Relaxed surfaces of YPt7FO15 (R3)

Miller indices refer to the conventional cell with roughly a = 7.1 Å, c = 17.2 Å. A slab's termination, or an adsorbate's site, needn't be the most stable one. Unless it was free, the lattice is the bulk crystal's, which may come from another functional.

A (10-11) slab (2 F, 30 O, 14 Pt and 2 Y atoms), relaxed in r2SCAN with the first 18 atoms held:
48
Lattice="7.0119 0 0 -3.345 6.1626 0 0 0 26.1753" pbc="T T F"
O 0.231 5.976 11.525
Pt 0.118 1.934 11.579
Y 3.652 1.999 11.614
Pt -1.505 5.064 11.602
Pt 2.014 5.132 11.565
O 3.746 4.205 11.659
F 1.485 3.289 12.537
O 0.891 0.363 12.637
O 5.536 2.273 12.693
O -0.736 4.61 13.482
O 2.072 5.849 13.483
O 3.034 1.557 13.688
O 3.773 4.003 14.32
Pt -1.501 2.979 14.524
Pt -3.17 6.059 14.518
Pt 0.332 6.065 14.518
Pt 2.023 2.978 14.595
O 0.251 1.951 14.655
O 2.527 2.7 7.739
O -1.579 3.966 7.715
O 2.995 5.685 7.737
O 0.087 2.043 8.395
O 0.205 6.139 8.513
Pt 5.375 0.957 8.587
Pt 1.865 1.094 8.697
Pt 3.696 4.083 8.666
Pt 0.072 4.083 8.752
O 4.378 2.417 9.5
O 1.915 4.3 9.728
O -2.208 5.532 9.709
O 1.738 1.708 10.511
O -0.537 3.592 10.623
O 5.837 0.692 10.713
O 1.949 0.013 15.518
O 4.7 1.373 15.512
O 0.972 4.441 15.461
O -1.491 3.726 16.313
O 3.184 5.69 16.386
O 2.441 2.75 16.559
Pt 5.508 1.036 17.333
Pt 2.008 0.976 17.42
Pt 3.85 3.968 17.374
O 3.764 0.113 17.533
Y 0.423 4.078 17.581
O 0.237 1.788 17.738
F -1.822 5.28 18.331
O 4.654 2.474 18.354
O 2.347 4.333 18.534

A (10-11) slab (2 F, 30 O, 14 Pt and 2 Y atoms), relaxed in r2SCAN with the first 19 atoms held:
48
Lattice="7.0119 0 0 -3.345 6.1626 0 0 0 26.1741" pbc="T T F"
O 3.034 5.729 10.812
O 0.106 2.013 11.444
Pt 1.844 0.989 11.648
Pt 0.175 4.068 11.642
Pt 3.677 4.074 11.642
Pt 5.368 0.988 11.719
O 0.251 6.123 11.779
O 4.311 2.443 12.531
O 1.948 4.216 12.692
O -2.241 5.505 12.67
O 1.758 1.675 13.482
O -0.486 3.623 13.543
O 5.791 0.726 13.66
Pt 0.118 1.934 14.535
Pt 2.014 5.132 14.521
O 0.231 5.976 14.481
Y 3.652 1.999 14.57
O 3.746 4.205 14.615
Pt -1.505 5.064 14.558
O 1.626 5.898 7.688
O 2.598 1.456 7.808
O -1.259 4.908 7.815
O 0.068 2.282 8.426
O 3.532 3.93 8.584
Y 3.598 6.108 8.579
Pt -1.65 3.216 8.706
Pt 0.029 6.073 8.729
Pt 1.825 2.939 8.85
F 4.86 1.322 9.685
O 0.868 4.473 9.792
O 1.766 0.164 9.883
O 2.679 2.58 10.639
O -1.599 3.756 10.682
F 1.461 3.304 15.299
O 0.954 0.399 15.556
O 5.547 2.256 15.667
O -0.737 4.58 16.442
O 2.12 5.828 16.435
O 2.988 1.616 16.75
Pt -3.049 6.037 17.42
Pt -1.481 2.88 17.48
Pt 0.338 6.055 17.509
O 0.305 1.934 17.718
Pt 2.042 3.021 17.721
O 3.846 4.001 17.692
O 4.882 1.262 18.432
O 1.021 4.438 18.469
O -1.402 6.133 18.457

A (02-21) slab (4 F, 60 O, 28 Pt and 4 Y atoms), relaxed in r2SCAN with the first 36 atoms held:
96
Lattice="7.171 0 0 -3.5855 11.506 0 0 0 27.3066" pbc="T T F"
O 5.366 2.94 11.418
O 0 4.966 11.574
O 0 7.8 12.093
O 1.917 9.454 12.113
O 6.404 0.744 12.466
O 2.551 6.5 12.451
O 1.085 2.716 12.645
Pt 1.789 4.624 12.566
Pt 5.378 4.625 12.56
O 4.306 8.472 12.624
Y 0 10.406 12.569
Pt 3.589 10.377 12.566
F 3.586 1.542 13.053
O -1.944 11.332 13.062
O 3.586 4.249 13.548
O -1.784 6.26 13.759
O 5.972 3.366 13.944
O 0.696 5.409 13.991
Pt -0.008 7.244 14.018
Pt 1.731 1.47 14.138
Pt 5.448 1.472 14.123
Pt 3.586 7.216 14.09
O -0.718 9.081 14.155
O 1.247 11.115 14.249
O 1.781 8.134 14.472
O 3.586 10.16 14.629
O 0 1.488 15.147
O 1.917 3.143 15.168
O 2.551 0.188 15.506
O 2.818 5.938 15.521
Y 0 4.095 15.624
Pt 3.589 4.065 15.621
Pt -1.796 9.818 15.62
Pt 1.793 9.819 15.615
O 4.306 2.161 15.678
O 4.67 7.91 15.699
O 0.691 8.477 7.069
Pt 2.539 8.563 7.332
O 2.209 4.226 7.544
O 3.333 6.975 7.496
O 2.682 10.328 7.84
O 1.206 0.789 7.919
Pt 1.393 2.611 7.867
O -2.094 9.466 8.147
O 5.526 4.811 8.402
O 0.018 10.913 8.469
Pt 5.655 2.895 8.73
Pt -0.305 8.949 8.719
O 3.739 2.656 9.008
Y 3.413 5.257 9.14
O -0.973 7.155 9.348
Pt -1.929 11.051 9.344
O 6.216 1.207 9.446
O 0.394 3.372 9.392
Pt -0.121 5.407 9.453
Pt 1.82 10.928 9.542
O 1.411 8.95 9.638
O 1.605 6.194 9.971
F 3.596 7.777 10.112
O 1.789 1.215 10.549
O 3.581 10.599 10.452
O -1.122 9.592 10.578
O 4.266 0.248 10.95
Pt 3.571 2.117 10.913
O 2.791 3.952 10.967
Pt 0.006 1.993 11.099
O 4.764 5.834 11.145
Pt -1.806 7.722 11.085
Pt 1.785 7.766 11.139
F -0.009 6.717 16.079
O 5.204 5.055 16.152
O -0.033 9.335 16.521
O 1.833 11.39 16.881
O 2.489 8.64 16.999
Pt 0.011 0.821 17.125
O -0.814 2.612 17.102
O -2.799 10.529 17.116
Pt 3.652 0.876 17.171
Pt 1.907 6.773 17.188
Pt -1.985 6.674 17.29
O 1.08 5.035 17.53
O 3.468 3.849 17.615
O 1.845 1.634 17.725
O 3.495 6.793 18.281
Pt 1.581 3.417 18.369
O -1.676 8.381 18.374
Pt 5.362 3.516 18.493
Pt 0.162 9.263 18.53
O -0.53 11.069 18.529
O 0.754 7.402 18.614
O 4.549 1.738 18.721
O -1.524 5.391 18.729
Y 3.556 9.385 18.754
F 7.074 0.19 19.03
O -0.027 3.34 19.37
O 1.541 9.674 19.658

A (11-20) slab (3 F, 45 O, 21 Pt and 3 Y atoms), relaxed in r2SCAN with the first 28 atoms held:
72
Lattice="7.0119 0 0 -0.3218 10.0243 0 0 0 25.7898" pbc="T T F"
O 3.436 3.194 10.804
O 3.239 8.227 10.969
O 1.719 0.721 11.236
O 1.475 5.873 11.285
O 5.907 1.757 12.003
O 1.221 3.458 12.003
Pt -0.118 4.949 11.994
Y 3.359 5.023 12.003
F 5.527 6.609 12.003
O 0.736 8.233 12.003
Pt 3.17 10.014 12.003
Pt 6.68 10.019 12.006
O 5.254 4.126 12.699
O 4.94 9.242 12.723
O 3.416 1.74 13.088
O 3.266 6.843 13.25
O 0.633 0.857 13.645
Pt 1.644 2.541 13.734
Pt 5.168 2.501 13.792
O 0.486 5.746 13.783
Pt 1.505 7.508 13.796
O 2.455 9.3 13.804
O 2.701 4.197 13.92
Pt 4.998 7.542 13.866
O -0.231 8.206 14.39
O 6.906 3.215 14.554
O 5.064 5.733 14.821
O 5.142 0.861 14.87
F 1.672 0.574 7.14
O 4.705 0.495 7.166
O 4.739 5.815 7.581
Pt 2.992 9.584 7.936
Y 6.401 10.015 8.213
O 4.558 8.438 8.393
O 4.759 3.461 8.477
Pt 3.202 4.991 8.505
O 2.016 6.509 8.465
Pt 6.065 5.037 8.655
O 1.786 3.8 8.809
O 1.484 8.95 8.883
O 6.677 6.937 9.278
O 6.946 1.755 9.401
Pt 1.757 2.361 10.046
O 4.004 5.946 10.06
Pt 1.466 7.47 10.146
Pt 4.961 7.671 10.116
O 4.148 0.79 10.254
Pt 5.198 2.455 10.258
O 6.426 4.131 10.293
O 6.059 9.297 10.283
F 2.185 1.507 15.493
O 4.559 8.483 15.543
Pt 3.244 9.955 15.532
O 4.366 3.281 15.568
Pt 6.803 4.934 15.553
Pt 3.339 5.05 15.612
O 2.302 6.858 15.575
Y 6.539 9.952 15.869
O 1.594 4.55 16.438
O 1.732 9.315 16.582
O 6.656 6.341 16.899
Pt 1.019 7.613 16.94
O 4.357 0.516 17.243
Pt 4.868 2.37 17.324
O 6.357 3.915 17.262
O 4.138 5.561 17.354
O 6.772 1.587 17.484
Pt 1.151 2.962 17.492
Pt 5.009 7.135 17.799
O 6.477 8.515 17.785
O 2.952 2.705 17.984
O 3.884 8.074 18.722

A (12-32) slab (5 F, 75 O, 35 Pt and 5 Y atoms), relaxed in r2SCAN with the first 42 atoms held:
120
Lattice="10.0295 0 0 -4.6772 11.1071 0 0 0 25.9542" pbc="T T F"
O 6.757 0.383 10.935
Pt 2.554 2.244 11.048
Pt 7.615 2.243 10.983
O 1.833 0.422 11.093
O 3.307 4.057 11.057
Pt 5.176 7.749 11.056
Pt 0.22 7.802 11.05
O -1.686 4.143 11.202
O 4.405 9.553 11.185
O -0.501 9.702 11.159
O 4.314 1.294 11.381
O -1.599 6.844 11.373
O 9.236 1.253 11.517
O 3.642 6.531 11.48
Pt 0.103 4.487 12.177
Y 5.137 4.46 12.186
Pt 2.784 10.036 12.175
Pt -2.202 10.068 12.242
O 1.062 7.695 12.817
F 6.653 2.361 12.902
O 1.791 2.149 12.975
O 5.952 7.732 12.952
O -4.012 10.369 13.148
O 1.855 4.857 13.197
Pt 2.712 6.717 13.245
O 1.145 10.459 13.17
Pt 4.951 1.116 13.318
Pt -0.005 1.169 13.313
Pt -2.348 6.718 13.31
O -1.596 8.531 13.32
O 4.18 2.92 13.447
O -0.726 3.069 13.422
O 6.96 4.896 13.356
O 3.442 8.617 13.464
O 8.206 0.211 13.635
O -0.588 5.768 13.644
O -1.26 11.005 13.742
O 4.334 5.727 13.779
Pt 2.559 3.403 14.437
Y 0.235 8.934 14.449
Pt 5.23 8.961 14.439
Pt 7.602 3.435 14.504
F 0.926 4.451 7.1
Y 0.221 6.516 7.67
O 0.518 1.557 7.89
O -3.386 10.142 7.992
Pt 2.236 0.786 8.16
Pt 7.239 0.585 8.28
Pt -0.261 3.241 8.284
O 6.511 4.573 8.347
Pt 5.445 6.268 8.328
O 3.899 10.294 8.259
O 1.351 10.077 8.369
O -2.785 7.074 8.459
Pt -1.944 8.866 8.531
O 5.536 1.443 8.574
O 3.97 4.987 8.588
O 2.044 6.906 8.598
O -0.857 5.029 8.735
O -1.112 10.649 8.704
Pt 4.919 3.302 8.837
Pt 2.863 8.773 8.827
O 3.119 2.396 9.077
O 4.61 7.894 9.108
O 8.488 1.98 9.189
O -0.39 7.852 9.163
Pt 2.52 5.427 9.845
Y 5.348 11.079 9.821
Pt 5.02 0.002 9.948
Pt -2.336 5.575 9.896
O 5.988 3.219 10.493
O 0.88 3.281 10.747
O 1.97 8.747 10.708
F -3.217 9.086 10.751
O 0.849 5.886 10.878
O 6.081 5.992 10.943
O 0.732 1.094 15.125
O 5.807 1.182 15.175
F 1.729 6.892 15.178
O 6.876 6.668 15.289
O 0.888 3.706 15.442
O 5.772 3.8 15.387
Pt 2.421 0.168 15.521
Pt 0.048 5.51 15.542
O 2.144 9.329 15.541
O -3.032 9.367 15.515
Pt 7.502 0.051 15.558
Pt 5.119 5.691 15.589
O 8.22 1.91 15.695
O 3.179 2.022 15.736
O -0.715 7.359 15.747
O 3.256 4.827 15.766
O 4.474 7.581 15.781
O 4.541 10.261 15.811
O -1.506 4.432 15.882
O -0.545 10.389 15.911
Pt 5.001 2.39 16.694
Pt -2.298 7.902 16.807
Pt 2.711 7.921 16.818
Y -0.064 2.186 17.113
F 1.682 0.421 17.304
O 0.781 5.508 17.314
O 5.677 5.506 17.43
O 2.076 11.064 17.356
Pt 2.488 4.527 17.602
Pt 0.315 10.181 17.596
O 6.558 2.862 17.738
O 1.099 8.426 17.797
O 4.406 0.932 17.889
Pt 7.282 4.691 17.949
O 3.19 6.313 17.881
O 4.139 3.613 17.987
O -1.923 6.393 18.024
O -1.316 9.157 18.038
O 6.364 8.484 18.172
Pt 5.035 9.695 18.254
O 9.471 0.363 18.395
O 1.497 3.234 18.368
O -1.24 3.71 18.355
O 3.516 8.738 18.39
